Relaxed structures from a DFT study of one Mo atom on free-standing monolayer 1H-MoS2 with a 21.8° tilt boundary of pentagons and heptagons, with Mo-Mo bonds

They can include metastable forms and reference structures, such as a clean host or a free molecule. Learned potentials proposed many of the starting structures, and made any amorphous part.

A slab (Mo41S80, net moment 2 μB), relaxed in r2SCAN+rVV10:
121
Lattice="16.932 0 0 0 20.971 0 0 0 17" pbc="T T F"
S 2.392 7.43 6.847
S 10.853 7.422 6.841
S 4.828 9.437 6.782
S 13.275 9.449 6.767
S 10.368 10.485 6.848
S 4.828 11.535 6.783
S 13.275 11.523 6.767
S 2.391 13.541 6.848
S 10.852 13.548 6.842
S 3.604 1.427 6.884
S 12.151 1.433 6.886
S 9.019 2.267 6.888
S 6.099 3.291 6.916
S 2.989 4.427 6.915
S 11.473 4.414 6.923
S 8.451 5.462 6.878
S 16.924 5.496 6.928
S 5.46 6.456 6.871
S 13.933 6.513 6.916
S 7.881 8.704 6.906
S 16.354 8.699 6.913
S 1.897 10.486 6.868
S 7.881 12.266 6.907
S 16.354 12.272 6.914
S 5.46 14.515 6.872
S 13.933 14.458 6.917
S 8.451 15.509 6.879
S 16.924 15.475 6.929
S 2.989 16.544 6.916
S 11.473 16.556 6.924
S 6.099 17.68 6.917
S 9.019 18.704 6.889
S 3.604 19.543 6.885
S 12.151 19.537 6.886
S 6.532 0 6.97
S 0.505 2.38 6.955
S 14.574 3.354 6.964
S 14.574 17.616 6.965
S 0.505 18.591 6.955
S 15.158 0 7.129
Mo 6.674 5.077 8.435
Mo 3.633 6.135 8.444
Mo 9.063 7.206 8.428
Mo 6.089 8.189 8.42
Mo 14.589 8.271 8.447
Mo 3.015 9.073 8.43
Mo 11.463 9.076 8.431
Mo 0.118 10.485 8.438
Mo 8.621 10.485 8.419
Mo 3.015 11.898 8.43
Mo 11.463 11.895 8.431
Mo 14.589 12.7 8.447
Mo 6.088 12.782 8.421
Mo 9.063 13.764 8.429
Mo 3.632 14.836 8.445
Mo 6.673 15.894 8.436
Mo 4.625 0 8.501
Mo 13.155 0 8.518
Mo 10.415 1.166 8.474
Mo 1.857 1.294 8.535
Mo 7.243 1.816 8.461
Mo 4.27 3.102 8.458
Mo 12.748 3.118 8.492
Mo 1.187 4.142 8.503
Mo 9.627 4.088 8.452
Mo 15.134 5.137 8.489
Mo 12.081 6.144 8.452
Mo 0.612 7.24 8.458
Mo 0.612 13.73 8.458
Mo 12.081 14.827 8.453
Mo 15.134 15.834 8.49
Mo 1.186 16.828 8.503
Mo 9.627 16.883 8.453
Mo 4.27 17.869 8.459
Mo 12.748 17.853 8.492
Mo 7.242 19.154 8.461
Mo 1.857 19.677 8.535
Mo 10.416 19.804 8.475
Mo 15.696 1.972 8.599
Mo 15.696 18.998 8.599
S 7.877 8.713 9.935
S 7.876 12.257 9.935
S 6.568 0 9.977
S 9.007 2.29 10.033
S 6.111 3.317 9.984
S 11.444 4.445 10.005
S 3.039 4.461 10.014
S 8.442 5.482 9.994
S 16.921 5.548 10.038
S 5.475 6.475 9.99
S 13.913 6.549 10.007
S 10.835 7.441 10.03
S 2.412 7.45 10.039
S 16.351 8.72 9.978
S 1.907 10.485 9.995
S 10.356 10.485 10.001
S 16.351 12.25 9.979
S 2.411 13.521 10.039
S 10.835 13.53 10.03
S 13.913 14.421 10.008
S 5.474 14.496 9.991
S 16.921 15.422 10.039
S 8.442 15.488 9.995
S 3.038 16.51 10.015
S 11.444 16.525 10.006
S 6.111 17.654 9.985
S 9.007 18.681 10.034
Mo 0.467 0 10.071
S 15.042 0 10.079
S 3.633 1.492 10.094
S 12.097 1.454 10.101
S 14.509 3.433 10.082
S 4.838 9.438 10.063
S 13.26 9.45 10.111
S 4.838 11.533 10.063
S 13.259 11.521 10.111
S 14.509 17.538 10.083
S 3.633 19.479 10.094
S 12.097 19.517 10.102
S 0.488 2.453 10.233
S 0.488 18.518 10.233

A slab (Mo41S80, net moment 2 μB), relaxed in r2SCAN+rVV10:
121
Lattice="16.932 0 0 0 20.971 0 0 0 17" pbc="T T F"
S 3.853 1.449 6.831
S 3.852 19.526 6.826
S 12.019 1.456 6.898
S 9.003 2.366 6.907
S 14.434 3.424 6.885
S 2.367 7.416 6.921
S 10.851 7.446 6.919
S 4.81 9.435 6.869
S 13.303 9.438 6.871
S 1.905 10.483 6.929
S 10.382 10.483 6.933
S 4.809 11.531 6.866
S 13.302 11.529 6.867
S 10.851 13.522 6.909
S 2.368 13.551 6.912
S 5.433 14.476 6.94
S 13.917 14.475 6.947
S 8.442 15.442 6.938
S 11.422 16.517 6.946
S 14.435 17.549 6.875
S 6.139 17.578 6.949
S 9.003 18.608 6.899
S 12.019 19.52 6.892
S 6.786 0.002 7.012
S 14.958 0.002 6.99
S 0.488 2.023 7.004
S 6.14 3.394 6.958
S 2.986 4.399 6.966
S 11.422 4.455 6.958
S 16.926 5.396 6.975
S 8.442 5.528 6.95
S 5.432 6.492 6.951
S 13.916 6.494 6.958
S 7.87 8.727 6.999
S 16.359 8.694 7.002
S 7.871 12.241 6.993
S 16.359 12.273 6.996
S 16.926 15.574 6.964
S 2.986 16.573 6.956
S 0.488 18.95 6.997
Mo 4.881 0 8.5
Mo 13.012 0 8.499
Mo 16.91 -0.001 8.499
Mo 2.293 1.186 8.501
Mo 10.301 1.18 8.503
Mo 7.303 1.921 8.504
Mo 15.425 2.058 8.504
Mo 4.34 3.132 8.507
Mo 12.672 3.115 8.507
Mo 1.184 3.986 8.508
Mo 9.608 4.126 8.51
Mo 6.675 5.14 8.511
Mo 15.093 5.077 8.511
Mo 3.599 6.114 8.512
Mo 12.073 6.141 8.514
Mo 0.595 7.168 8.513
Mo 9.067 7.238 8.514
Mo 6.07 8.206 8.513
Mo 14.56 8.202 8.514
Mo 2.989 9.066 8.513
Mo 11.48 9.077 8.514
Mo 0.169 10.485 8.511
Mo 8.632 10.487 8.511
Mo 2.989 11.905 8.508
Mo 11.48 11.894 8.508
Mo 6.071 12.763 8.505
Mo 14.56 12.769 8.506
Mo 9.067 13.734 8.504
Mo 0.595 13.802 8.504
Mo 12.073 14.83 8.501
Mo 3.599 14.856 8.501
Mo 6.675 15.831 8.5
Mo 15.093 15.894 8.5
Mo 9.608 16.845 8.498
Mo 1.184 16.984 8.498
Mo 4.339 17.838 8.498
Mo 12.671 17.856 8.497
Mo 15.425 18.912 8.497
Mo 7.302 19.05 8.498
Mo 2.293 19.785 8.497
Mo 10.3 19.792 8.497
S 0.489 2.016 10.004
S 16.927 5.392 10.047
S 7.87 8.729 10.027
S 16.36 8.695 10.024
S 7.871 12.248 10.021
S 16.36 12.279 10.017
S 16.925 15.579 10.036
S 2.986 16.576 10.041
S 6.139 17.58 10.047
S 0.489 18.95 9.997
S 6.785 20.969 9.988
S 14.957 20.968 10.007
S 12.02 1.449 10.108
S 9.003 2.359 10.104
S 6.14 3.389 10.056
S 14.435 3.417 10.13
S 2.986 4.393 10.052
S 11.423 4.449 10.062
S 8.442 5.525 10.074
S 5.433 6.49 10.074
S 13.918 6.492 10.069
S 2.368 7.416 10.105
S 10.852 7.446 10.11
S 1.906 10.488 10.092
S 10.382 10.488 10.09
S 10.851 13.529 10.1
S 2.368 13.557 10.096
S 5.433 14.481 10.063
S 13.916 14.481 10.058
S 8.441 15.448 10.062
S 11.422 16.521 10.05
S 14.434 17.551 10.12
S 9.003 18.609 10.096
S 12.018 19.518 10.102
S 3.852 1.442 10.174
S 4.809 9.439 10.154
S 13.303 9.442 10.154
S 4.811 11.536 10.151
S 13.303 11.534 10.151
S 3.851 19.524 10.169
